Relaxed structures: Im-3m Nb(110) on P-3m1 MgI2(0001)

8 cells of Nb(110) on 4 of MgI2(0001), with [3-31] along [1-100]; the film is strained by +1.4% and −3.9% in the plane and +2.0% along its normal. The learned potential PET-MAD placed the film on the substrate, for up to three pairs of terminations. DFT then relaxed up to 6 Å on each side of the interface, with the rest of the substrate held and the rest of the film rigid, and the same atoms of each slab alone.

The interface (I24Mg12Nb40), relaxed in r2SCAN+rVV10:
76
Lattice="0 7.1972 0 -8.3107 0 0 0 0 43.2" pbc="T T F"
I -6.236 1.196 6.905
I -2.08 1.196 6.905
I -4.158 4.794 6.905
I -0.003 4.794 6.905
Mg -6.238 3.593 8.559
Mg -2.083 3.593 8.559
Mg -4.16 7.192 8.559
Mg -0.005 7.192 8.559
I -4.16 2.395 10.22
I -0.005 2.395 10.22
I -6.238 5.993 10.22
I -2.083 5.993 10.22
I -6.233 1.2 13.74
I -2.078 1.2 13.74
I -4.155 4.798 13.74
I 0 4.798 13.74
Mg -4.155 0 15.406
Mg 0 0 15.406
Mg -6.233 3.599 15.406
Mg -2.078 3.599 15.406
I -4.155 2.399 17.071
I 0 2.399 17.071
I -6.233 5.998 17.071
I -2.078 5.998 17.071
I -8.275 4.814 20.541
I -6.219 1.178 20.578
I -2.055 1.201 20.61
I -4.1 4.814 20.574
Mg -6.225 3.608 22.185
Mg -2.036 3.618 22.228
Mg -4.126 0.002 22.259
Mg -8.268 7.192 22.254
I -4.214 2.429 23.916
I -8.306 2.453 23.942
I -6.167 5.965 23.941
I -1.983 5.979 23.96
Nb -4.938 2.455 26.919
Nb -6.072 5.142 26.948
Nb -0.861 6.012 26.947
Nb -8.049 3.304 26.976
Nb -7.066 0.613 27.106
Nb -1.907 1.507 27.079
Nb -2.9 4.228 27.122
Nb -3.865 6.964 27.111
Nb -6.533 2.885 29.345
Nb -7.568 5.563 29.342
Nb -5.494 0.184 29.365
Nb -0.298 1.075 29.368
Nb -3.421 1.995 29.366
Nb -1.329 3.773 29.365
Nb -4.461 4.68 29.359
Nb -2.369 6.467 29.376
Nb -7.049 0.629 31.746
Nb -1.855 1.529 31.746
Nb -4.971 2.428 31.746
Nb -8.088 3.328 31.746
Nb -2.894 4.228 31.746
Nb -6.01 5.127 31.746
Nb -0.816 6.027 31.746
Nb -3.933 6.927 31.746
Nb -5.491 0.182 34.125
Nb -0.297 1.081 34.125
Nb -3.413 1.981 34.125
Nb -6.53 2.881 34.125
Nb -1.336 3.78 34.125
Nb -4.452 4.68 34.125
Nb -7.569 5.58 34.125
Nb -2.375 6.479 34.125
Nb -7.052 0.632 36.388
Nb -1.858 1.531 36.388
Nb -4.974 2.431 36.388
Nb -8.091 3.331 36.388
Nb -2.897 4.23 36.388
Nb -6.013 5.13 36.388
Nb -0.819 6.03 36.388
Nb -3.935 6.929 36.388

The strained slab of Im-3m Nb(110) alone (Nb40), relaxed in r2SCAN+rVV10:
40
Lattice="0 7.1972 0 -8.3107 0 0 0 0 22.4" pbc="T T F"
Nb -7.026 0.623 6.529
Nb -1.831 1.523 6.529
Nb -4.948 2.423 6.529
Nb -8.064 3.322 6.529
Nb -2.87 4.222 6.529
Nb -5.987 5.122 6.529
Nb -0.792 6.021 6.529
Nb -3.909 6.921 6.529
Nb -5.467 0.174 8.838
Nb -0.273 1.074 8.838
Nb -3.389 1.973 8.838
Nb -6.505 2.873 8.838
Nb -1.311 3.772 8.838
Nb -4.428 4.672 8.838
Nb -7.544 5.572 8.838
Nb -2.35 6.471 8.838
Nb -7.025 0.624 11.197
Nb -1.83 1.524 11.197
Nb -4.947 2.423 11.197
Nb -8.063 3.323 11.197
Nb -2.869 4.223 11.197
Nb -5.986 5.122 11.197
Nb -0.792 6.022 11.197
Nb -3.908 6.922 11.197
Nb -5.467 0.177 13.577
Nb -0.273 1.076 13.577
Nb -3.389 1.976 13.577
Nb -6.506 2.876 13.577
Nb -1.312 3.775 13.577
Nb -4.428 4.675 13.577
Nb -7.545 5.575 13.577
Nb -2.35 6.474 13.577
Nb -7.027 0.626 15.84
Nb -1.833 1.526 15.84
Nb -4.95 2.426 15.84
Nb -8.066 3.325 15.84
Nb -2.872 4.225 15.84
Nb -5.989 5.125 15.84
Nb -0.794 6.024 15.84
Nb -3.911 6.924 15.84
